Relaxed structures from a DFT study of the etch step *Ti + *OH + HCl(g) → *Ti-Cl + H2O(g) (HCl turning OH into H2O; once the site has reacted with 1 HCl) on bare anatase TiO2(101)

They can include metastable forms and reference structures, such as a clean host or a free molecule. Learned potentials proposed many of the starting structures, and made any amorphous part.

A slab (ClHO96Ti48), relaxed in r2SCAN+rVV10 with the first 36 atoms held:
146
Lattice="11.3252 0 0 0 10.2475 0 0 0 30" pbc="T T F"
O 3.773 1.525 6
O 7.548 1.525 6
O 11.323 1.525 6
O 1.885 6.649 6
O 5.661 6.649 6
O 9.436 6.649 6
O 1.886 3.627 6.66
O 5.661 3.627 6.66
O 9.436 3.627 6.66
O 3.773 8.751 6.66
O 7.548 8.751 6.66
O 11.323 8.751 6.66
Ti 3.774 3.12 6.878
Ti 7.549 3.12 6.878
Ti 11.324 3.12 6.878
Ti 1.886 8.243 6.878
Ti 5.661 8.243 6.878
Ti 9.436 8.243 6.878
Ti 3.773 0.345 7.408
Ti 7.548 0.345 7.408
Ti 11.323 0.345 7.408
O 3.773 5.083 7.402
O 7.548 5.083 7.402
O 11.323 5.083 7.402
Ti 1.885 5.469 7.408
Ti 5.66 5.469 7.408
Ti 9.435 5.469 7.408
O 1.886 10.207 7.402
O 5.661 10.207 7.402
O 9.436 10.207 7.402
O 3.773 2.171 8.378
O 7.549 2.171 8.378
O 11.324 2.171 8.378
O 1.886 7.295 8.378
O 5.661 7.295 8.378
O 9.436 7.295 8.378
O 1.887 5.044 9.45
O 5.662 5.042 9.449
O 9.435 5.044 9.451
O 3.773 10.161 9.452
O 7.55 10.162 9.454
O 11.323 10.158 9.467
Ti 11.319 1.637 10.315
Ti 3.776 1.67 10.321
Ti 7.551 1.668 10.322
Ti 1.884 6.804 10.308
Ti 5.662 6.797 10.319
Ti 9.437 6.795 10.32
O 1.884 2.066 10.369
O 5.661 2.068 10.369
O 9.437 2.064 10.373
O -0.001 7.194 10.378
O 3.772 7.195 10.371
O 7.549 7.195 10.373
O 3.773 3.563 10.937
O 7.55 3.564 10.938
O 11.324 3.566 10.931
O 5.661 8.689 10.95
Ti 1.876 3.935 10.977
Ti 5.663 3.949 10.985
Ti 9.444 3.946 10.988
O 1.886 8.687 10.952
O 9.437 8.687 10.956
Ti 3.774 9.077 10.994
Ti 7.55 9.076 10.998
Ti 11.322 9.061 11.057
O 3.772 0.611 11.844
O 7.546 0.611 11.845
O 1.877 5.738 11.843
O 5.66 5.734 11.839
O 9.443 5.737 11.845
O 0 0.611 11.857
O 1.881 3.535 12.949
O 9.444 3.535 12.95
O 5.663 3.535 12.953
O 0 8.647 13.006
O 3.767 8.657 12.965
O 7.556 8.657 12.968
Ti 11.314 0.141 13.818
Ti 3.783 0.195 13.814
Ti 7.551 0.196 13.817
Ti 5.663 5.324 13.802
Ti 9.436 5.326 13.802
Ti 1.879 5.357 13.752
O 1.883 0.576 13.865
O 5.662 0.577 13.861
O 9.438 0.575 13.86
O 0 5.705 13.896
O 3.769 5.715 13.854
O 7.548 5.711 13.857
O 0.001 2.076 14.44
O 3.775 2.074 14.422
O 7.547 2.075 14.426
Ti 1.873 2.445 14.447
O 5.661 7.204 14.419
Ti 5.662 2.481 14.479
Ti 9.445 2.471 14.471
O 1.887 7.193 14.474
O 9.434 7.192 14.47
Ti 3.777 7.602 14.491
Ti 7.548 7.603 14.496
Ti 11.317 7.561 14.666
O 1.898 4.236 15.326
O 5.653 4.235 15.34
O 9.42 4.229 15.332
O 3.77 9.366 15.356
O 7.547 9.363 15.359
O 11.313 9.374 15.389
O 1.916 2.007 16.438
O 5.656 1.988 16.431
O 9.431 1.991 16.415
O 3.835 7.133 16.434
O 7.513 7.125 16.44
O 11.31 7.138 16.538
Ti 1.848 3.963 17.21
O 11.319 4.25 17.327
Ti 5.652 3.82 17.386
Ti 9.426 3.848 17.354
O 3.771 4.211 17.376
O 7.537 4.22 17.363
Ti 11.291 8.892 17.408
Ti 3.786 8.954 17.397
Ti 7.549 8.953 17.404
O 5.649 9.347 17.41
O 9.429 9.337 17.418
O 1.877 9.378 17.381
Ti 1.865 0.995 17.88
Ti 5.66 1.056 17.94
Ti 9.441 1.069 17.928
Ti 3.798 6.177 17.93
Ti 7.535 6.175 17.941
O 1.913 5.703 18.027
O 7.544 0.556 18.146
O 9.401 5.683 18.127
O 3.751 0.563 18.163
O 11.324 0.573 18.153
O 5.658 5.653 18.181
Ti 11.296 6.123 18.309
O 1.792 2.711 18.839
O 5.656 2.655 18.805
O 9.447 2.676 18.776
O 3.751 7.782 18.802
O 7.537 7.782 18.81
O 11.316 7.837 18.894
H 1.223 3.069 19.544
Cl 0.131 5.089 20.365

A slab (Cl2H2O96Ti48), relaxed in r2SCAN+rVV10 with the first 36 atoms held:
148
Lattice="11.3252 0 0 0 10.2475 0 0 0 30" pbc="T T F"
O 3.773 1.525 6
O 7.548 1.525 6
O 11.323 1.525 6
O 1.885 6.649 6
O 5.661 6.649 6
O 9.436 6.649 6
O 1.886 3.627 6.66
O 5.661 3.627 6.66
O 9.436 3.627 6.66
O 3.773 8.751 6.66
O 7.548 8.751 6.66
O 11.323 8.751 6.66
Ti 3.774 3.12 6.878
Ti 7.549 3.12 6.878
Ti 11.324 3.12 6.878
Ti 1.886 8.243 6.878
Ti 5.661 8.243 6.878
Ti 9.436 8.243 6.878
Ti 3.773 0.345 7.408
Ti 7.548 0.345 7.408
Ti 11.323 0.345 7.408
O 3.773 5.083 7.402
O 7.548 5.083 7.402
O 11.323 5.083 7.402
Ti 1.885 5.469 7.408
Ti 5.66 5.469 7.408
Ti 9.435 5.469 7.408
O 1.886 10.207 7.402
O 5.661 10.207 7.402
O 9.436 10.207 7.402
O 3.773 2.171 8.378
O 7.549 2.171 8.378
O 11.324 2.171 8.378
O 1.886 7.295 8.378
O 5.661 7.295 8.378
O 9.436 7.295 8.378
O 1.887 5.045 9.449
O 5.662 5.043 9.45
O 9.435 5.044 9.45
O 3.773 10.159 9.457
O 7.549 10.162 9.454
O 11.323 10.158 9.464
Ti 11.32 1.648 10.317
Ti 3.778 1.661 10.319
Ti 7.549 1.669 10.322
Ti 1.885 6.806 10.307
Ti 5.662 6.797 10.319
Ti 9.436 6.797 10.32
O 1.886 2.066 10.37
O 5.661 2.067 10.371
O 9.437 2.065 10.372
O -0.001 7.197 10.374
O 3.772 7.196 10.371
O 7.549 7.198 10.372
O 3.773 3.564 10.935
O 7.549 3.565 10.937
O 11.324 3.566 10.93
Ti 1.882 3.935 10.977
Ti 5.66 3.95 10.988
Ti 9.441 3.949 10.987
O 1.886 8.687 10.956
O 5.661 8.689 10.955
O 9.437 8.688 10.959
Ti 3.774 9.072 11.013
Ti 7.549 9.077 11.001
Ti 11.322 9.067 11.038
O 3.774 0.608 11.847
O 7.547 0.613 11.846
O 1.882 5.742 11.841
O 5.656 5.738 11.84
O 9.441 5.738 11.842
O 11.323 0.61 11.853
O 1.883 3.541 12.943
O 5.663 3.541 12.952
O 9.443 3.539 12.95
O 0.002 8.648 13.002
O 3.768 8.65 12.985
O 7.551 8.661 12.971
Ti 1.882 5.367 13.75
Ti 3.785 0.182 13.812
Ti 7.549 0.2 13.819
Ti 11.313 0.163 13.817
Ti 5.662 5.331 13.803
Ti 9.434 5.331 13.802
O 1.885 0.578 13.86
O 5.662 0.58 13.863
O 9.437 0.582 13.86
O 0 5.719 13.88
O 3.768 5.721 13.864
O 7.547 5.72 13.855
O 0.001 2.078 14.438
O 3.777 2.08 14.413
O 7.548 2.08 14.425
Ti 1.882 2.447 14.439
O 5.661 7.205 14.442
Ti 5.658 2.484 14.479
Ti 9.441 2.479 14.474
O 1.886 7.194 14.496
O 9.433 7.201 14.461
Ti 3.779 7.597 14.55
Ti 7.547 7.608 14.502
Ti 11.315 7.582 14.613
O 1.887 4.24 15.314
O 5.657 4.241 15.336
O 9.424 4.239 15.33
O 3.773 9.375 15.364
O 7.548 9.371 15.361
O 11.314 9.379 15.379
O 1.928 2.019 16.424
O 5.656 2.003 16.428
O 9.427 2.003 16.42
O 7.534 7.136 16.446
O 3.838 7.142 16.49
O 11.277 7.146 16.525
Ti 1.867 3.98 17.193
O 11.316 4.255 17.325
Ti 5.651 3.846 17.379
Ti 9.432 3.854 17.363
O 3.768 4.234 17.361
O 7.543 4.236 17.359
Ti 11.292 8.932 17.406
Ti 3.791 8.955 17.399
Ti 7.544 8.967 17.41
O 1.878 9.395 17.371
O 5.654 9.365 17.414
O 9.429 9.356 17.417
Ti 1.881 1.009 17.868
Ti 5.658 1.078 17.941
Ti 9.438 1.079 17.932
Ti 7.542 6.186 17.948
O 1.892 5.741 17.958
O 0.001 0.585 18.147
Ti 3.792 6.189 18.056
O 3.753 0.59 18.158
O 7.545 0.572 18.152
O 5.67 5.674 18.175
O 9.411 5.685 18.155
Ti 11.295 6.171 18.181
O 1.785 2.723 18.821
O 5.658 2.681 18.799
O 9.454 2.686 18.785
O 3.748 7.845 18.832
O 7.539 7.796 18.814
O 0.002 7.853 18.871
H 1.186 3.06 19.511
Cl 0.253 5.125 20.385
Cl 3.504 5.228 20.528
H 2.133 5.251 20.513

A slab (Cl2H2O96Ti48), relaxed in r2SCAN+rVV10 with the first 36 atoms held:
148
Lattice="11.3252 0 0 0 10.2475 0 0 0 30" pbc="T T F"
O 3.773 1.525 6
O 7.548 1.525 6
O 11.323 1.525 6
O 1.885 6.649 6
O 5.661 6.649 6
O 9.436 6.649 6
O 1.886 3.627 6.66
O 5.661 3.627 6.66
O 9.436 3.627 6.66
O 3.773 8.751 6.66
O 7.548 8.751 6.66
O 11.323 8.751 6.66
Ti 3.774 3.12 6.878
Ti 7.549 3.12 6.878
Ti 11.324 3.12 6.878
Ti 1.886 8.243 6.878
Ti 5.661 8.243 6.878
Ti 9.436 8.243 6.878
Ti 3.773 0.345 7.408
Ti 7.548 0.345 7.408
Ti 11.323 0.345 7.408
O 3.773 5.083 7.402
O 7.548 5.083 7.402
O 11.323 5.083 7.402
Ti 1.885 5.469 7.408
Ti 5.66 5.469 7.408
Ti 9.435 5.469 7.408
O 1.886 10.207 7.402
O 5.661 10.207 7.402
O 9.436 10.207 7.402
O 3.773 2.171 8.378
O 7.549 2.171 8.378
O 11.324 2.171 8.378
O 1.886 7.295 8.378
O 5.661 7.295 8.378
O 9.436 7.295 8.378
O 1.887 5.04 9.458
O 5.66 5.041 9.45
O 9.436 5.043 9.451
O 3.773 10.164 9.451
O 7.55 10.164 9.451
O 11.323 10.161 9.465
Ti 11.321 1.645 10.311
Ti 3.775 1.673 10.319
Ti 7.551 1.673 10.32
Ti 1.885 6.795 10.31
Ti 5.662 6.797 10.32
Ti 9.435 6.796 10.319
O 1.884 2.069 10.371
O 5.661 2.072 10.368
O 9.439 2.068 10.372
O 0 7.192 10.377
O 3.771 7.193 10.372
O 7.549 7.196 10.371
O -0.001 3.566 10.94
O 3.772 3.564 10.946
O 7.55 3.565 10.943
O 1.886 8.687 10.944
O 5.66 8.69 10.945
O 9.437 8.689 10.95
Ti 1.878 3.935 10.998
Ti 9.444 3.949 10.991
Ti 5.662 3.951 10.99
Ti -0.001 9.057 11.047
Ti 3.772 9.076 10.992
Ti 7.549 9.077 10.994
O 3.77 0.615 11.842
O 7.547 0.614 11.841
O 1.878 5.735 11.85
O 5.66 5.737 11.84
O 9.442 5.739 11.843
O 0.005 0.614 11.855
O 1.881 3.529 12.978
O 5.656 3.541 12.958
O 9.448 3.541 12.955
O 0.003 8.652 12.995
O 3.761 8.663 12.957
O 7.555 8.665 12.962
Ti 3.782 0.206 13.806
Ti 7.551 0.206 13.809
Ti 11.318 0.165 13.794
Ti 1.882 5.343 13.766
Ti 5.662 5.328 13.805
Ti 9.432 5.332 13.803
O 1.884 0.587 13.877
O 5.662 0.589 13.856
O 9.44 0.59 13.854
O 0.001 5.71 13.891
O 3.767 5.714 13.856
O 7.548 5.714 13.859
O 3.775 2.076 14.445
O 7.548 2.086 14.417
O 5.661 7.212 14.408
O 0.002 2.077 14.469
Ti 1.878 2.448 14.507
Ti 5.665 2.487 14.487
Ti 9.446 2.481 14.48
O 1.886 7.196 14.474
O 9.432 7.202 14.454
Ti 3.775 7.607 14.483
Ti 7.547 7.612 14.491
Ti 11.319 7.56 14.634
O 5.655 4.248 15.345
O 9.431 4.247 15.337
O 3.779 9.37 15.341
O 7.55 9.374 15.348
O 1.892 4.246 15.351
O 11.311 9.378 15.363
O 5.676 2.008 16.434
O 9.392 2.022 16.417
O 3.838 7.143 16.423
O 7.514 7.138 16.436
O 1.927 2.03 16.505
O 11.286 7.16 16.528
Ti 1.854 3.957 17.245
Ti 11.278 8.944 17.321
O 1.881 9.419 17.33
Ti 5.654 3.84 17.393
Ti 9.435 3.88 17.364
O 3.773 4.227 17.39
O 7.545 4.241 17.377
O 0.001 4.294 17.355
Ti 3.791 8.98 17.373
Ti 7.542 8.963 17.398
O 9.421 9.344 17.4
O 5.655 9.362 17.382
Ti 5.665 1.072 17.941
Ti 9.423 1.093 17.923
Ti 3.801 6.202 17.927
Ti 7.541 6.192 17.941
Ti 1.865 0.978 17.968
O 1.919 5.728 18.042
O 3.776 0.577 18.143
O 11.293 0.597 18.067
O 9.412 5.722 18.126
O 7.542 0.561 18.162
O 5.661 5.674 18.18
Ti 11.321 6.167 18.296
O 5.659 2.673 18.807
O 9.462 2.697 18.777
O 3.747 7.813 18.785
O 7.532 7.801 18.808
O 1.783 2.744 18.876
O 0.103 7.922 18.876
H 1.244 3.082 19.61
H 0.978 8.942 19.895
Cl 0.109 5.221 20.389
Cl 1.66 9.954 20.456

A slab (Cl2H2O96Ti48), relaxed in r2SCAN+rVV10 with the first 36 atoms held:
148
Lattice="11.3252 0 0 0 10.2475 0 0 0 30" pbc="T T F"
O 3.773 1.525 6
O 7.548 1.525 6
O 11.323 1.525 6
O 1.885 6.649 6
O 5.661 6.649 6
O 9.436 6.649 6
O 1.886 3.627 6.66
O 5.661 3.627 6.66
O 9.436 3.627 6.66
O 3.773 8.751 6.66
O 7.548 8.751 6.66
O 11.323 8.751 6.66
Ti 3.774 3.12 6.878
Ti 7.549 3.12 6.878
Ti 11.324 3.12 6.878
Ti 1.886 8.243 6.878
Ti 5.661 8.243 6.878
Ti 9.436 8.243 6.878
Ti 3.773 0.345 7.408
Ti 7.548 0.345 7.408
Ti 11.323 0.345 7.408
O 3.773 5.083 7.402
O 7.548 5.083 7.402
O 11.323 5.083 7.402
Ti 1.885 5.469 7.408
Ti 5.66 5.469 7.408
Ti 9.435 5.469 7.408
O 1.886 10.207 7.402
O 5.661 10.207 7.402
O 9.436 10.207 7.402
O 3.773 2.171 8.378
O 7.549 2.171 8.378
O 11.324 2.171 8.378
O 1.886 7.295 8.378
O 5.661 7.295 8.378
O 9.436 7.295 8.378
O 5.661 5.041 9.448
O 1.887 5.04 9.455
O 9.437 5.043 9.451
O 3.773 10.164 9.451
O 7.551 10.163 9.452
O 11.323 10.16 9.467
Ti 11.32 1.638 10.314
Ti 3.775 1.675 10.317
Ti 7.552 1.67 10.32
Ti 1.883 6.796 10.308
Ti 5.664 6.796 10.318
Ti 9.438 6.794 10.32
O 1.885 2.067 10.371
O 5.661 2.069 10.368
O 9.438 2.066 10.373
O 0 7.192 10.379
O 3.771 7.193 10.37
O 7.549 7.195 10.371
O 0 3.566 10.937
O 3.772 3.563 10.943
O 7.55 3.564 10.941
O 1.886 8.686 10.947
O 5.661 8.689 10.946
Ti 1.875 3.934 10.993
Ti 9.445 3.947 10.991
Ti 5.663 3.951 10.987
O 9.437 8.688 10.952
Ti 3.771 9.072 10.989
Ti 7.55 9.075 10.995
Ti 11.323 9.059 11.057
O 3.77 0.613 11.844
O 7.546 0.612 11.842
O 1.876 5.735 11.848
O 5.66 5.736 11.838
O 9.442 5.738 11.844
O 0.004 0.613 11.857
O 1.881 3.528 12.972
O 5.659 3.539 12.956
O 9.449 3.539 12.953
O 0.004 8.651 13.001
O 3.764 8.659 12.956
O 7.556 8.662 12.963
Ti 11.316 0.149 13.812
Ti 3.781 0.21 13.795
Ti 7.552 0.204 13.811
Ti 1.875 5.345 13.761
Ti 5.666 5.329 13.802
Ti 9.435 5.33 13.805
O 3.768 5.716 13.85
O 1.885 0.582 13.878
O 5.66 0.586 13.859
O 9.44 0.585 13.857
O 0.001 5.706 13.896
O 7.548 5.714 13.857
O 3.775 2.073 14.443
O 7.548 2.082 14.414
O 5.662 7.21 14.41
O 0.002 2.077 14.46
Ti 1.871 2.447 14.496
Ti 5.663 2.487 14.483
Ti 9.445 2.476 14.477
O 1.887 7.193 14.476
O 9.433 7.197 14.464
Ti 3.774 7.595 14.473
Ti 7.549 7.61 14.494
Ti 11.318 7.562 14.66
O 1.898 4.244 15.343
O 5.648 4.249 15.341
O 9.417 4.24 15.335
O 3.774 9.365 15.34
O 7.55 9.371 15.351
O 11.308 9.376 15.378
O 5.69 2.016 16.429
O 9.41 2.009 16.416
O 3.85 7.142 16.429
O 7.511 7.135 16.44
O 1.907 2.027 16.495
O 11.307 7.148 16.53
Ti 1.844 3.964 17.235
O 11.316 4.271 17.335
Ti 3.797 9.001 17.322
O 1.875 9.413 17.348
Ti 5.642 3.845 17.391
Ti 9.423 3.868 17.359
O 3.768 4.25 17.383
O 7.528 4.241 17.374
Ti 11.288 8.915 17.387
Ti 7.555 8.96 17.401
O 9.428 9.348 17.402
O 5.66 9.351 17.39
Ti 5.676 1.075 17.93
Ti 9.434 1.085 17.927
Ti 3.784 6.213 17.937
Ti 7.529 6.19 17.945
Ti 1.858 0.988 17.959
O 1.91 5.725 18.042
O 3.785 0.583 18.081
O 11.305 0.591 18.13
O 9.397 5.702 18.129
O 7.547 0.56 18.159
O 5.646 5.684 18.195
Ti 11.296 6.145 18.306
O 5.641 2.67 18.802
O 9.443 2.694 18.776
O 3.681 7.849 18.796
O 7.54 7.798 18.812
O 1.794 2.749 18.868
O 0.005 7.863 18.879
H 1.264 3.114 19.597
H 2.693 8.955 19.94
Cl 0.12 5.13 20.376
Cl 2.081 9.982 20.494

A slab (Cl2H2O96Ti48), relaxed in r2SCAN+rVV10 with the first 36 atoms held:
148
Lattice="11.3252 0 0 0 10.2475 0 0 0 30" pbc="T T F"
O 3.773 1.525 6
O 7.548 1.525 6
O 11.323 1.525 6
O 1.885 6.649 6
O 5.661 6.649 6
O 9.436 6.649 6
O 1.886 3.627 6.66
O 5.661 3.627 6.66
O 9.436 3.627 6.66
O 3.773 8.751 6.66
O 7.548 8.751 6.66
O 11.323 8.751 6.66
Ti 3.774 3.12 6.878
Ti 7.549 3.12 6.878
Ti 11.324 3.12 6.878
Ti 1.886 8.243 6.878
Ti 5.661 8.243 6.878
Ti 9.436 8.243 6.878
Ti 3.773 0.345 7.408
Ti 7.548 0.345 7.408
Ti 11.323 0.345 7.408
O 3.773 5.083 7.402
O 7.548 5.083 7.402
O 11.323 5.083 7.402
Ti 1.885 5.469 7.408
Ti 5.66 5.469 7.408
Ti 9.435 5.469 7.408
O 1.886 10.207 7.402
O 5.661 10.207 7.402
O 9.436 10.207 7.402
O 3.773 2.171 8.378
O 7.549 2.171 8.378
O 11.324 2.171 8.378
O 1.886 7.295 8.378
O 5.661 7.295 8.378
O 9.436 7.295 8.378
O 5.661 5.042 9.448
O 1.886 5.042 9.453
O 9.436 5.043 9.45
O 3.772 10.163 9.452
O 7.55 10.162 9.452
O 11.323 10.159 9.467
Ti 11.32 1.639 10.315
Ti 3.776 1.671 10.32
Ti 7.551 1.671 10.321
Ti 1.883 6.799 10.308
Ti 5.662 6.797 10.319
Ti 9.437 6.795 10.32
O 1.884 2.066 10.37
O 5.661 2.069 10.368
O 9.438 2.066 10.372
O 0 7.193 10.378
O 3.771 7.194 10.371
O 7.549 7.196 10.371
O -0.001 3.566 10.934
O 3.772 3.563 10.94
O 7.55 3.565 10.94
O 5.66 8.689 10.948
Ti 1.877 3.933 10.987
Ti 9.444 3.947 10.989
Ti 5.662 3.95 10.985
O 1.886 8.686 10.951
O 9.437 8.688 10.953
Ti 3.772 9.076 10.994
Ti 7.55 9.076 10.995
Ti 11.323 9.06 11.054
O 3.771 0.613 11.844
O 7.546 0.612 11.842
O 1.878 5.735 11.845
O 5.659 5.736 11.839
O 9.443 5.738 11.844
O 0.002 0.612 11.858
O 1.88 3.529 12.963
O 5.658 3.538 12.953
O 9.448 3.537 12.95
O 0.001 8.649 13.003
O 3.765 8.66 12.962
O 7.556 8.66 12.965
Ti 11.316 0.149 13.814
Ti 3.781 0.201 13.811
Ti 7.552 0.199 13.813
Ti 1.879 5.348 13.757
Ti 5.661 5.328 13.802
Ti 9.435 5.33 13.803
O 1.883 0.58 13.873
O 5.661 0.582 13.858
O 9.439 0.58 13.858
O 0.001 5.707 13.893
O 3.768 5.715 13.854
O 7.548 5.714 13.855
O 3.774 2.074 14.435
O 7.548 2.08 14.416
O 5.661 7.207 14.416
O 0.001 2.075 14.457
Ti 1.875 2.445 14.48
Ti 5.665 2.483 14.477
Ti 9.446 2.475 14.472
O 1.887 7.193 14.472
O 9.434 7.195 14.466
Ti 3.774 7.604 14.487
Ti 7.549 7.605 14.492
Ti 11.32 7.562 14.652
O 1.897 4.239 15.334
O 5.655 4.241 15.34
O 9.421 4.236 15.332
O 3.771 9.367 15.351
O 7.548 9.367 15.354
O 11.312 9.374 15.381
O 5.67 2.001 16.425
O 9.409 2.003 16.412
O 3.833 7.14 16.431
O 7.513 7.13 16.438
O 1.918 2.015 16.48
O 11.309 7.144 16.534
Ti 1.846 3.965 17.224
O 11.318 4.266 17.33
Ti 5.648 3.83 17.385
Ti 9.428 3.86 17.356
O 3.773 4.225 17.375
O 7.537 4.228 17.368
Ti 11.286 8.905 17.385
Ti 3.789 8.967 17.385
Ti 7.548 8.953 17.399
O 9.425 9.34 17.406
O 1.877 9.397 17.374
O 5.653 9.352 17.393
Ti 1.857 0.988 17.94
Ti 5.667 1.061 17.926
Ti 9.43 1.077 17.921
Ti 3.796 6.19 17.929
Ti 7.535 6.179 17.94
O 1.914 5.717 18.036
O 11.305 0.584 18.124
O 9.401 5.695 18.128
O 3.772 0.571 18.156
O 7.543 0.555 18.156
O 5.658 5.661 18.185
Ti 11.301 6.144 18.301
O 5.648 2.657 18.803
O 9.449 2.683 18.774
O 3.756 7.8 18.797
O 7.534 7.788 18.809
O 1.795 2.756 18.851
O 11.323 7.86 18.885
H 1.225 3.106 19.559
Cl 0.126 5.118 20.373
Cl 1.8 0.045 20.607
H 2.917 0.589 20.932

A slab (Cl2O95Ti48), relaxed in r2SCAN+rVV10 with the first 36 atoms held:
145
Lattice="11.3252 0 0 0 10.2475 0 0 0 30" pbc="T T F"
O 3.77 1.53 6
O 7.55 1.53 6
O 11.32 1.53 6
O 1.89 6.65 6
O 5.66 6.65 6
O 9.44 6.65 6
O 1.89 3.63 6.66
O 5.66 3.63 6.66
O 9.44 3.63 6.66
O 3.77 8.75 6.66
O 7.55 8.75 6.66
O 11.32 8.75 6.66
Ti 3.77 3.12 6.88
Ti 7.55 3.12 6.88
Ti 11.32 3.12 6.88
Ti 1.89 8.24 6.88
Ti 5.66 8.24 6.88
Ti 9.44 8.24 6.88
Ti 3.77 0.34 7.41
Ti 7.55 0.34 7.41
Ti 11.32 0.34 7.41
O 3.77 5.08 7.4
O 7.55 5.08 7.4
O 11.32 5.08 7.4
Ti 1.89 5.47 7.41
Ti 5.66 5.47 7.41
Ti 9.44 5.47 7.41
O 1.89 10.21 7.4
O 5.66 10.21 7.4
O 9.44 10.21 7.4
O 3.77 2.17 8.38
O 7.55 2.17 8.38
O 11.32 2.17 8.38
O 1.89 7.29 8.38
O 5.66 7.29 8.38
O 9.44 7.29 8.38
O 7.551 10.164 9.445
O 1.885 5.028 9.468
O 5.657 5.035 9.453
O 9.439 5.035 9.455
O 3.775 10.165 9.451
O 11.324 10.165 9.45
Ti 3.775 1.67 10.316
Ti 7.549 1.672 10.316
Ti 11.322 1.669 10.317
Ti 1.888 6.773 10.309
Ti 5.661 6.79 10.323
Ti 9.438 6.789 10.323
O 1.885 2.072 10.372
O 5.66 2.071 10.37
O 9.437 2.071 10.373
O 0.004 7.185 10.377
O 3.77 7.185 10.378
O 7.549 7.19 10.369
O 1.887 8.685 10.928
O 5.66 8.687 10.934
O 9.44 8.687 10.934
O 0 3.561 10.962
O 3.772 3.56 10.962
O 7.548 3.562 10.957
Ti 1.885 3.924 11.036
Ti 5.66 3.95 11
Ti 9.436 3.95 11.001
Ti 0.005 9.069 10.993
Ti 3.767 9.07 10.993
Ti 7.549 9.07 10.986
O 0.014 0.617 11.846
O 3.757 0.617 11.846
O 7.549 0.61 11.835
O 5.665 5.733 11.844
O 9.434 5.733 11.844
O 1.887 5.721 11.855
O 0.006 8.666 12.948
O 3.767 8.666 12.948
O 7.55 8.662 12.946
O 1.886 3.508 13.032
O 5.645 3.532 12.969
O 9.453 3.532 12.97
Ti 3.777 0.209 13.805
Ti 7.548 0.206 13.798
Ti 11.32 0.209 13.804
O 5.657 0.599 13.849
O 9.441 0.6 13.849
Ti 1.887 5.302 13.768
Ti 5.665 5.321 13.815
Ti 9.436 5.32 13.817
O 1.886 0.603 13.912
O 0.005 5.699 13.86
O 3.769 5.7 13.86
O 7.549 5.7 13.862
O 7.549 2.084 14.421
O 1.886 7.203 14.421
O 5.663 7.204 14.41
O 9.436 7.204 14.41
O 0.003 2.066 14.521
O 3.771 2.066 14.521
Ti 5.662 2.484 14.505
Ti 9.431 2.482 14.505
Ti 0.006 7.594 14.468
Ti 3.766 7.593 14.468
Ti 7.549 7.607 14.475
Ti 1.884 2.433 14.652
O 3.783 9.357 15.325
O 7.549 9.363 15.326
O 11.315 9.357 15.325
O 5.659 4.248 15.355
O 9.438 4.248 15.356
O 1.887 4.274 15.388
O 5.723 2.011 16.441
O 9.375 2.01 16.441
O 3.798 7.127 16.407
O 7.549 7.118 16.423
O 11.302 7.127 16.407
O 1.888 2.092 16.67
Ti 1.888 3.892 17.259
Ti 3.828 8.972 17.339
Ti 11.269 8.972 17.34
O 5.683 9.346 17.332
O 9.416 9.345 17.334
O 1.887 9.394 17.34
Ti 5.659 3.844 17.403
Ti 9.441 3.845 17.404
O -0.001 4.246 17.385
O 3.774 4.246 17.385
O 7.549 4.228 17.394
Ti 7.549 8.94 17.385
Ti 5.686 1.067 17.945
Ti 9.413 1.067 17.945
Ti 0.002 6.207 17.929
Ti 3.772 6.208 17.929
Ti 7.549 6.175 17.933
O 3.823 0.559 18.084
O 11.275 0.557 18.088
O 1.887 5.758 18.092
O 7.549 0.526 18.195
O 5.665 5.681 18.16
O 9.433 5.681 18.16
Ti 1.887 0.792 18.261
O 5.65 2.668 18.81
O 9.448 2.669 18.809
O 3.805 7.823 18.765
O 7.549 7.785 18.796
O 11.292 7.823 18.765
Cl 1.886 2.951 19.471
Cl 1.886 10.166 20.335
